Relaxed structures: Fm-3m CoSi2(110) on P-1 HfZrO4(001) [baddeleyite (001)]

4 cells of CoSi2(110) on 3 of HfZrO4(001), with [001] along [010]; the film is strained by +2.3% and −2.2% in the plane and +0.5% along its normal. The learned potential PET-MAD placed the film on the substrate, for up to three pairs of terminations. DFT then relaxed up to 6 Å on each side of the interface, with the rest of the substrate held and the rest of the film rigid, and the same atoms of each slab alone.

The interface (28 Co, 24 Hf, 96 O, 56 Si and 24 Zr atoms), relaxed in r2SCAN+rVV10:
228
Lattice="0.0125 5.1936 0 -15.3547 0 0 0 0 48" pbc="T T F"
O -12.544 3.72 7.352
O -7.426 3.72 7.352
O -2.307 3.72 7.352
O -10.248 1.075 7.695
O -5.13 1.075 7.695
O -0.012 1.075 7.695
Zr -13.785 5.01 8.248
Zr -8.667 5.01 8.248
Zr -3.549 5.01 8.248
Hf -11.415 2.479 8.529
Hf -6.297 2.479 8.529
Hf -1.179 2.479 8.529
O -14.998 3.677 9.011
O -9.879 3.677 9.011
O -4.761 3.677 9.011
O -12.993 1.356 9.418
O -7.875 1.356 9.418
O -2.757 1.356 9.418
O -12.605 3.999 9.922
O -7.486 3.999 9.922
O -2.368 3.999 9.922
O -10.665 1.725 10.459
O -5.547 1.725 10.459
O -0.429 1.725 10.459
Hf -14.089 2.856 10.834
Hf -8.971 2.856 10.834
Hf -3.852 2.856 10.834
Zr -11.848 0.26 11.215
Zr -6.73 0.26 11.215
Zr -1.611 0.26 11.215
O -15.288 4.308 11.579
O -10.169 4.308 11.579
O -5.051 4.308 11.579
O -13.437 1.36 12.174
O -8.318 1.36 12.174
O -3.2 1.36 12.174
O -12.961 3.861 12.484
O -7.843 3.861 12.484
O -2.725 3.861 12.484
O -11.138 0.894 13.17
O -6.02 0.894 13.17
O -0.902 0.894 13.17
Zr -14.516 4.999 13.445
Zr -9.398 4.999 13.445
Zr -4.28 4.999 13.445
Hf -12.307 2.41 13.873
Hf -7.189 2.41 13.873
Hf -2.07 2.41 13.873
O -10.579 3.48 14.15
O -5.461 3.48 14.15
O -0.343 3.48 14.15
O -13.871 1.296 14.854
O -8.753 1.296 14.854
O -3.635 1.296 14.854
O -13.376 3.943 15.07
O -8.257 3.943 15.07
O -3.139 3.943 15.07
O -11.549 1.758 15.773
O -6.431 1.758 15.773
O -1.313 1.758 15.773
Hf -14.94 2.828 16.05
Hf -9.822 2.828 16.05
Hf -4.704 2.828 16.05
Zr -12.73 0.239 16.478
Zr -7.612 0.239 16.478
Zr -2.494 0.239 16.478
O -10.99 4.344 16.753
O -5.872 4.344 16.753
O -0.754 4.344 16.753
O -14.31 1.368 17.466
O -9.192 1.368 17.466
O -4.074 1.368 17.466
O -13.799 3.859 17.682
O -8.681 3.859 17.682
O -3.563 3.859 17.682
O -12.001 0.883 18.394
O -6.882 0.883 18.394
O -1.764 0.883 18.394
Zr -10.261 4.988 18.669
Zr -5.142 4.988 18.669
Zr -0.024 4.988 18.669
Hf -13.169 2.399 19.097
Hf -8.051 2.399 19.097
Hf -2.933 2.399 19.097
O -11.442 3.469 19.374
O -6.324 3.469 19.374
O -1.205 3.469 19.374
O -14.734 1.284 20.078
O -9.616 1.284 20.078
O -4.497 1.284 20.078
O -14.238 3.932 20.294
O -9.12 3.932 20.294
O -4.002 3.932 20.294
O -12.412 1.747 20.997
O -7.294 1.747 20.997
O -2.175 1.747 20.997
Hf -10.684 2.817 21.274
Hf -5.566 2.817 21.274
Hf -0.448 2.817 21.274
Zr -13.593 0.228 21.702
Zr -8.475 0.228 21.702
Zr -3.357 0.228 21.702
O -11.853 4.333 21.977
O -6.735 4.333 21.977
O -1.616 4.333 21.977
O -15.154 1.362 22.659
O -10.054 1.352 22.677
O -4.928 1.354 22.684
O -14.676 3.861 22.942
O -9.54 3.859 22.917
O -4.432 3.849 22.966
O -12.886 0.813 23.649
O -7.728 0.891 23.596
O -2.6 0.896 23.585
Zr -0.9 4.95 23.922
Zr -11.136 4.966 23.922
Zr -6.01 4.994 23.911
Hf -3.807 2.346 24.341
Hf -13.994 2.389 24.293
Hf -8.942 2.377 24.293
O -12.209 3.35 24.507
O -7.193 3.488 24.605
O -2.1 3.467 24.675
O -0.15 1.226 25.208
O -5.336 1.247 25.285
O -10.465 1.262 25.262
O -15.09 3.883 25.647
O -9.927 3.871 25.578
O -4.849 3.868 25.701
O -2.926 1.487 26.157
O -8.118 1.694 26.16
O -13.29 1.886 26.245
Hf -1.238 2.602 26.472
Hf -11.567 2.846 26.526
Hf -6.535 2.854 26.505
Zr -14.244 0.208 26.919
Zr -9.275 0.208 26.856
O -12.328 4.637 26.881
Zr -4.159 0.176 26.981
O -7.544 4.389 27.294
O -2.479 3.919 27.448
O -0.578 1.228 27.741
O -5.677 1.508 27.799
O -10.493 1.63 27.853
Si -2.218 3.959 29.174
Co -0.326 0.029 29.295
Co -11.959 5.002 29.323
Co -8.005 5.03 29.25
Si -6.063 1.147 29.444
Si -9.98 1.18 29.438
Si -13.909 3.764 29.428
Si -10.011 3.917 29.444
Si -13.69 1.274 29.535
Si -2.371 1.146 29.606
Si -6.011 3.932 29.587
Co -4.135 5.056 29.602
Co -2.298 2.678 31.128
Si -11.907 1.213 31.233
Si -8.069 1.206 31.188
Si -0.39 1.294 31.247
Co -9.985 2.528 31.177
Co -6.174 2.499 31.242
Si -8.068 3.823 31.244
Si -0.342 3.913 31.231
Si -4.217 1.281 31.342
Co -13.834 2.549 31.34
Si -11.925 3.831 31.263
Si -4.278 3.796 31.427
Co -0.413 0.005 33.124
Si -9.989 1.254 33.13
Si -2.312 1.296 33.12
Si -9.978 3.845 33.111
Si -2.289 3.89 33.14
Co -8.074 5.146 33.114
Co -11.883 5.152 33.127
Si -13.819 1.241 33.186
Si -6.174 1.236 33.166
Si -13.832 3.895 33.162
Si -6.164 3.861 33.151
Co -4.221 5.169 33.188
Si -11.909 1.281 35.028
Si -8.07 1.281 35.028
Si -4.232 1.281 35.028
Si -0.393 1.281 35.028
Co -13.827 2.568 35.028
Co -9.988 2.568 35.028
Co -6.15 2.568 35.028
Co -2.311 2.568 35.028
Si -11.906 3.855 35.028
Si -8.068 3.855 35.028
Si -4.229 3.855 35.028
Si -0.39 3.855 35.028
Si -13.833 1.256 36.884
Si -9.994 1.256 36.884
Si -6.155 1.256 36.884
Si -2.317 1.256 36.884
Si -13.822 3.885 36.883
Si -9.983 3.885 36.883
Si -6.144 3.885 36.883
Si -2.306 3.885 36.883
Co -11.903 5.166 36.925
Co -8.065 5.166 36.925
Co -4.226 5.166 36.925
Co -0.387 5.166 36.925
Si -11.909 1.277 38.805
Si -8.07 1.277 38.805
Si -4.231 1.277 38.805
Si -0.393 1.277 38.805
Co -13.828 2.57 38.754
Co -9.989 2.57 38.754
Co -6.151 2.57 38.754
Co -2.312 2.57 38.754
Si -11.907 3.865 38.806
Si -8.068 3.865 38.806
Si -4.23 3.865 38.806
Si -0.391 3.865 38.806
Si -13.836 1.232 40.591
Si -9.997 1.232 40.591
Si -6.158 1.232 40.591
Si -2.32 1.232 40.591
Si -13.826 3.909 40.595
Si -9.987 3.909 40.595
Si -6.148 3.909 40.595
Si -2.31 3.909 40.595
Co -11.907 5.168 40.648
Co -8.068 5.168 40.648
Co -4.229 5.168 40.648
Co -0.391 5.168 40.648

The strained slab of Fm-3m CoSi2(110) alone (28 Co and 56 Si atoms), relaxed in r2SCAN+rVV10:
84
Lattice="0.0125 5.1936 0 -15.3547 0 0 0 0 25.6" pbc="T T F"
Co -11.929 5.159 7.132
Co -8.091 5.159 7.132
Co -4.252 5.159 7.132
Co -0.413 5.159 7.132
Si -13.86 1.245 7.21
Si -10.021 1.245 7.21
Si -6.183 1.245 7.21
Si -2.344 1.245 7.21
Si -13.85 3.88 7.21
Si -10.011 3.88 7.21
Si -6.173 3.88 7.21
Si -2.334 3.88 7.21
Si -11.937 1.257 9.007
Si -8.098 1.257 9.007
Si -4.259 1.257 9.007
Si -0.421 1.257 9.007
Si -11.934 3.867 9.007
Si -8.096 3.867 9.007
Si -4.257 3.867 9.007
Si -0.418 3.867 9.007
Co -13.855 2.562 9.052
Co -10.016 2.562 9.052
Co -6.177 2.562 9.052
Co -2.339 2.562 9.052
Si -13.86 1.25 10.922
Si -10.021 1.25 10.922
Si -6.183 1.25 10.922
Si -2.344 1.25 10.922
Si -13.849 3.874 10.922
Si -10.01 3.874 10.922
Si -6.171 3.874 10.922
Si -2.333 3.874 10.922
Co -11.929 5.159 10.901
Co -8.09 5.159 10.901
Co -4.252 5.159 10.901
Co -0.413 5.159 10.901
Si -11.937 1.275 12.798
Si -8.098 1.275 12.798
Si -4.259 1.275 12.798
Si -0.421 1.275 12.798
Co -13.854 2.562 12.798
Co -10.016 2.562 12.798
Co -6.177 2.562 12.798
Co -2.338 2.562 12.798
Si -11.934 3.849 12.798
Si -8.095 3.849 12.798
Si -4.256 3.849 12.798
Si -0.418 3.849 12.798
Si -13.86 1.25 14.654
Si -10.021 1.25 14.654
Si -6.183 1.25 14.654
Si -2.344 1.25 14.654
Si -13.849 3.879 14.654
Si -10.011 3.879 14.654
Si -6.172 3.879 14.654
Si -2.333 3.879 14.654
Co -11.931 5.16 14.695
Co -8.092 5.16 14.695
Co -4.253 5.16 14.695
Co -0.415 5.16 14.695
Co -13.856 2.564 16.524
Co -10.017 2.564 16.524
Co -6.178 2.564 16.524
Co -2.34 2.564 16.524
Si -11.936 1.271 16.575
Si -8.097 1.271 16.575
Si -4.259 1.271 16.575
Si -0.42 1.271 16.575
Si -11.934 3.859 16.576
Si -8.096 3.859 16.576
Si -4.257 3.859 16.576
Si -0.418 3.859 16.576
Si -13.863 1.226 18.361
Si -10.024 1.226 18.361
Si -6.186 1.226 18.361
Si -2.347 1.226 18.361
Si -13.853 3.903 18.365
Si -10.014 3.903 18.365
Si -6.176 3.903 18.365
Si -2.337 3.903 18.365
Co -11.934 5.162 18.418
Co -8.095 5.162 18.418
Co -4.257 5.162 18.418
Co -0.418 5.162 18.418

The interface (28 Co, 24 Hf, 96 O, 56 Si and 24 Zr atoms), relaxed in r2SCAN+rVV10:
228
Lattice="0.0125 5.1936 0 -15.3547 0 0 0 0 48" pbc="T T F"
O -12.116 4.133 7.42
O -6.997 4.133 7.42
O -1.879 4.133 7.42
O -14.886 1.612 7.74
O -9.768 1.612 7.74
O -4.649 1.612 7.74
Hf -13.349 2.866 8.344
Hf -8.231 2.866 8.344
Hf -3.113 2.866 8.344
Zr -10.976 0.219 8.548
Zr -5.858 0.219 8.548
Zr -0.739 0.219 8.548
O -14.586 4.178 9.084
O -9.467 4.178 9.084
O -4.349 4.178 9.084
O -12.551 1.336 9.48
O -7.433 1.336 9.48
O -2.315 1.336 9.48
O -12.198 3.843 10.002
O -7.08 3.843 10.002
O -1.962 3.843 10.002
O -10.244 0.973 10.519
O -5.126 0.973 10.519
O -0.008 0.973 10.519
Zr -13.68 5.004 10.913
Zr -8.561 5.004 10.913
Zr -3.443 5.004 10.913
Hf -11.423 2.415 11.296
Hf -6.305 2.415 11.296
Hf -1.187 2.415 11.296
O -14.878 3.546 11.66
O -9.76 3.546 11.66
O -4.642 3.546 11.66
O -12.999 1.329 12.246
O -7.881 1.329 12.246
O -2.763 1.329 12.246
O -12.538 3.974 12.563
O -7.42 3.974 12.563
O -2.302 3.974 12.563
O -10.687 1.769 13.234
O -5.569 1.769 13.234
O -0.45 1.769 13.234
Hf -14.078 2.839 13.511
Hf -8.959 2.839 13.511
Hf -3.841 2.839 13.511
Zr -11.868 0.25 13.939
Zr -6.75 0.25 13.939
Zr -1.632 0.25 13.939
O -15.246 4.355 14.214
O -10.128 4.355 14.214
O -5.01 4.355 14.214
O -13.448 1.379 14.927
O -8.329 1.379 14.927
O -3.211 1.379 14.927
O -12.937 3.871 15.143
O -7.819 3.871 15.143
O -2.7 3.871 15.143
O -11.138 0.894 15.855
O -6.02 0.894 15.855
O -0.902 0.894 15.855
Zr -14.516 4.999 16.13
Zr -9.398 4.999 16.13
Zr -4.28 4.999 16.13
Hf -12.307 2.41 16.558
Hf -7.189 2.41 16.558
Hf -2.07 2.41 16.558
O -10.579 3.48 16.835
O -5.461 3.48 16.835
O -0.343 3.48 16.835
O -13.871 1.296 17.539
O -8.753 1.296 17.539
O -3.635 1.296 17.539
O -13.376 3.943 17.755
O -8.257 3.943 17.755
O -3.139 3.943 17.755
O -11.549 1.758 18.458
O -6.431 1.758 18.458
O -1.313 1.758 18.458
Hf -14.94 2.828 18.735
Hf -9.822 2.828 18.735
Hf -4.704 2.828 18.735
Zr -12.73 0.239 19.163
Zr -7.612 0.239 19.163
Zr -2.494 0.239 19.163
O -10.99 4.344 19.438
O -5.872 4.344 19.438
O -0.754 4.344 19.438
O -14.31 1.368 20.151
O -9.192 1.368 20.151
O -4.074 1.368 20.151
O -13.799 3.859 20.367
O -8.681 3.859 20.367
O -3.563 3.859 20.367
O -12.001 0.883 21.079
O -6.882 0.883 21.079
O -1.764 0.883 21.079
Zr -10.261 4.988 21.354
Zr -5.142 4.988 21.354
Zr -0.024 4.988 21.354
Hf -13.169 2.399 21.782
Hf -8.051 2.399 21.782
Hf -2.933 2.399 21.782
O -11.442 3.469 22.059
O -6.324 3.469 22.059
O -1.205 3.469 22.059
O -9.605 1.277 22.747
O -4.479 1.271 22.727
O -14.737 1.301 22.774
O -14.225 3.926 23.005
O -9.12 3.924 22.993
O -4.006 3.94 22.975
O -12.407 1.777 23.693
O -7.286 1.758 23.692
O -2.278 1.92 23.765
Hf -5.544 2.807 23.955
Hf -10.718 2.853 23.97
Hf -0.52 2.884 24.063
Zr -8.466 0.233 24.345
Zr -3.288 0.207 24.325
Zr -13.588 0.233 24.357
O -1.352 4.705 24.39
O -6.728 4.32 24.644
O -11.778 4.416 24.656
O -9.984 1.422 25.342
O -4.847 1.354 25.279
O -15.069 1.394 25.416
O -4.395 3.867 25.608
O -14.54 3.929 25.684
O -9.493 3.966 25.66
O -2.654 0.661 26.336
O -12.768 0.889 26.287
O -7.674 0.866 26.273
O -1.718 3.203 26.338
Zr -5.944 5.001 26.539
Zr -0.841 5.024 26.569
Zr -11.067 5.082 26.646
Hf -3.485 2.417 26.804
Hf -8.684 2.481 26.804
Hf -13.88 2.428 26.924
O -12.048 3.38 27.122
O -6.968 3.389 27.23
O -5.178 1.26 27.771
O -10.081 1.462 27.986
O -0.315 1.543 28.004
Co -11.249 3.146 28.942
Co -7.33 3.107 29.184
Si -1.516 1.704 29.27
Co -14.86 3.064 29.25
Si -9.165 1.751 29.429
Si -5.262 1.757 29.365
Co -3.34 3.025 29.363
Si -1.465 4.246 29.431
Si -9.303 4.261 29.364
Si -13.122 4.468 29.39
Si -13.007 1.716 29.505
Si -5.245 4.159 29.508
Co -9.232 0.434 31.11
Si -11.147 4.31 31.145
Co -5.361 0.429 31.153
Co -1.463 0.463 31.169
Si -7.244 1.744 31.152
Si -3.407 1.72 31.227
Si -14.937 1.757 31.214
Si -11.132 1.759 31.178
Si -14.921 4.338 31.214
Si -7.28 4.33 31.174
Si -3.376 4.357 31.235
Co -13.014 0.436 31.306
Co -11.091 3.031 33.037
Co -7.273 3.031 33.047
Si -9.181 1.734 33.066
Si -5.344 1.746 33.066
Si -13.034 1.77 33.132
Si -1.506 1.752 33.081
Co -14.948 3.039 33.084
Co -3.428 3.039 33.092
Si -13.025 4.302 33.123
Si -9.181 4.33 33.062
Si -5.346 4.321 33.068
Si -1.507 4.333 33.078
Co -13.032 0.439 34.961
Co -9.194 0.439 34.961
Co -5.355 0.439 34.961
Co -1.516 0.439 34.961
Si -14.951 1.726 34.96
Si -11.112 1.726 34.96
Si -7.273 1.726 34.96
Si -3.434 1.726 34.96
Si -14.941 4.345 34.96
Si -11.102 4.345 34.96
Si -7.263 4.345 34.96
Si -3.425 4.345 34.96
Si -13.027 1.756 36.816
Si -9.188 1.756 36.816
Si -5.35 1.756 36.816
Si -1.511 1.756 36.816
Si -13.026 4.32 36.817
Si -9.187 4.32 36.817
Si -5.348 4.32 36.817
Si -1.51 4.32 36.817
Co -14.947 3.037 36.858
Co -11.109 3.037 36.858
Co -7.27 3.037 36.858
Co -3.431 3.037 36.858
Co -13.034 0.441 38.687
Co -9.195 0.441 38.687
Co -5.356 0.441 38.687
Co -1.518 0.441 38.687
Si -14.951 1.736 38.739
Si -11.112 1.736 38.739
Si -7.274 1.736 38.739
Si -3.435 1.736 38.739
Si -14.94 4.341 38.738
Si -11.101 4.341 38.738
Si -7.263 4.341 38.738
Si -3.424 4.341 38.738
Si -13.031 1.78 40.527
Si -9.192 1.78 40.527
Si -5.354 1.78 40.527
Si -1.515 1.78 40.527
Si -13.029 4.296 40.524
Si -9.19 4.296 40.524
Si -5.351 4.296 40.524
Si -1.513 4.296 40.524
Co -14.951 3.039 40.58
Co -11.112 3.039 40.58
Co -7.274 3.039 40.58
Co -3.435 3.039 40.58
